Relaxed point defects in HgBe2Te3 (Cmc21)

Each is one defect in a periodic cell, named by the atoms that it adds and removes. Nearby atoms may have rearranged, and its site needn't be the most stable one. Unless it was free, the lattice is the bulk crystal's, which may come from another functional.

One interstitial H atom (Be16HHg8Te24, charge +1), loosely relaxed in HSE06:
49
Lattice="-8.2325 0 6.9016 -8.2325 0 -6.9016 -6.1744 -10.9222 0" pbc="T T T"
Te -12.32 -5.181 -4.471
Te -10.373 -0.953 -4.504
Te -6.204 -0.933 -4.546
Te -8.201 -5.127 -4.435
Te -14.373 -8.508 -4.088
Te -10.225 -8.502 -4.088
Be -12.298 -9.678 -3.49
Be -14.366 -6.15 -3.47
Be -10.244 -6.138 -3.489
Be -16.428 -9.699 -3.443
Hg -8.276 -2.502 -3.413
Hg -12.293 -2.659 -3.333
Te -20.515 -10.005 -1.085
Te -16.397 -10.032 -1.055
Te -12.277 -9.992 -1.11
Te -8.163 -10.031 -1.053
Te -18.489 -5.844 -1.004
Te -14.379 -5.839 -1.002
Te -10.258 -5.831 -1.015
Te -6.143 -5.841 -1.014
Te -12.308 -2.497 -0.59
Te -8.171 -2.478 -0.617
Te -4.07 -2.502 -0.646
Te -16.438 -2.496 -0.549
Be -8.194 -4.852 -0.069
Be -4.087 -4.87 -0.052
Be -6.101 -1.247 -0.114
Hg -18.444 -8.461 0.037
Hg -14.337 -8.459 0.03
Hg -6.108 -8.451 0.033
Hg -10.214 -8.445 0.023
Be -16.432 -4.882 -0.007
Be -12.316 -4.876 -0.028
Be -14.355 -1.25 -0.044
Be -10.231 -1.283 -0.021
Be -2.043 -1.272 0
Te -6.023 -0.825 2.303
Te -8.19 -5.195 2.414
Te -10.281 -0.954 2.388
Te -12.314 -5.135 2.45
H -7.656 -1.05 2.522
Te -14.356 -8.479 2.814
Te -10.22 -8.458 2.816
Be -12.267 -9.586 3.444
Be -14.372 -6.114 3.412
Be -10.26 -6.121 3.416
Be -16.399 -9.695 3.464
Hg -12.444 -2.52 3.473
Hg -8.688 -2.824 3.69

One interstitial H atom (Be16HHg8Te24, atomic moments summing to 0.5 μB), loosely relaxed in HSE06:
49
Lattice="-8.2325 0 6.9016 -8.2325 0 -6.9016 -6.1744 -10.9222 0" pbc="T T T"
Te -10.389 -0.9 -4.515
Te -6.241 -0.939 -4.489
Te -12.336 -5.161 -4.446
Te -8.231 -5.101 -4.425
Te -14.384 -8.474 -4.063
Te -10.258 -8.478 -4.065
Be -12.324 -9.676 -3.47
Be -14.379 -6.116 -3.471
Be -10.28 -6.111 -3.473
Be -16.43 -9.672 -3.443
Hg -12.511 -2.486 -3.386
Hg -8.367 -2.472 -3.4
Te -20.528 -10.015 -1.052
Te -12.297 -10 -1.085
Te -8.183 -10.006 -1.057
Te -16.41 -10.017 -1.047
Te -18.501 -5.83 -0.986
Te -14.388 -5.824 -0.984
Te -10.28 -5.827 -0.986
Te -6.16 -5.826 -0.981
Te -16.436 -2.479 -0.579
Te -8.209 -2.488 -0.614
Te -4.069 -2.498 -0.588
Te -12.32 -2.485 -0.548
Be -6.113 -1.278 -0.111
Hg -10.239 -8.443 0.048
Be -16.446 -4.853 -0.007
Be -8.217 -4.853 -0.023
Be -4.097 -4.872 -0.005
Be -12.332 -4.846 -0.001
Be -14.371 -1.266 0.021
Be -10.261 -1.266 0.016
Be -2.027 -1.248 0.004
Hg -18.464 -8.447 0.05
Hg -14.357 -8.441 0.058
Hg -6.121 -8.445 0.052
H -7.933 -0.125 1.645
Te -6.415 -0.784 2.257
Te -10.325 -0.927 2.413
Te -12.336 -5.106 2.48
Te -8.211 -5.135 2.458
Te -10.247 -8.449 2.842
Te -14.38 -8.421 2.854
Be -14.398 -6.065 3.441
Be -10.276 -6.089 3.434
Be -16.429 -9.67 3.458
Be -12.304 -9.595 3.477
Hg -12.409 -2.473 3.516
Hg -8.347 -2.562 3.554

One interstitial H atom (Be16HHg8Te24, charge -1), relaxed in HSE06:
49
Lattice="-8.2325 0 6.9016 -8.2325 0 -6.9016 -6.1744 -10.9222 0" pbc="T T T"
H -10.289 -3.85 -5.951
Te -6.183 -0.987 -4.511
Te -10.292 -0.937 -4.535
Te -8.29 -5.159 -4.389
Te -12.308 -5.146 -4.388
Te -14.386 -8.518 -4.109
Te -10.294 -8.505 -4.063
Be -16.451 -9.709 -3.455
Be -12.343 -9.735 -3.459
Be -14.363 -6.167 -3.464
Be -10.303 -6.133 -3.391
Hg -12.343 -2.518 -3.389
Hg -8.272 -2.53 -3.387
Te -20.602 -10.051 -1.059
Te -12.354 -10.07 -1.066
Te -16.405 -10.036 -1.058
Te -8.182 -9.916 -1.075
Te -14.382 -5.797 -1.06
Te -6.214 -5.769 -1.067
Te -10.315 -5.867 -0.957
Te -12.341 -2.499 -0.607
Te -8.235 -2.524 -0.603
Te -16.508 -2.435 -0.639
Te -4.06 -2.413 -0.636
Be -12.366 -4.9 -0.082
Be -8.241 -4.925 -0.079
Be -2.045 -1.137 -0.061
Hg -10.307 -8.493 0.032
Hg -14.358 -8.341 -0.025
Hg -6.119 -8.297 -0.005
Be -14.411 -1.3 -0.005
Be -10.279 -1.283 -0.007
Be -6.176 -1.309 0
Hg -18.501 -8.563 0.066
Be -17.358 -4.469 0.342
Be -3.232 -4.455 0.346
Te -12.383 -5.166 2.418
Te -8.211 -5.178 2.421
Te -10.299 -0.963 2.39
Te -6.187 -0.981 2.396
Te -14.406 -8.514 2.778
Te -10.298 -8.523 2.819
Be -10.301 -6.135 3.336
Be -16.46 -9.702 3.43
Be -12.359 -9.723 3.446
Be -14.455 -6.166 3.432
Hg -12.358 -2.571 3.484
Hg -8.26 -2.577 3.478
Te -10.312 -6.004 5.799
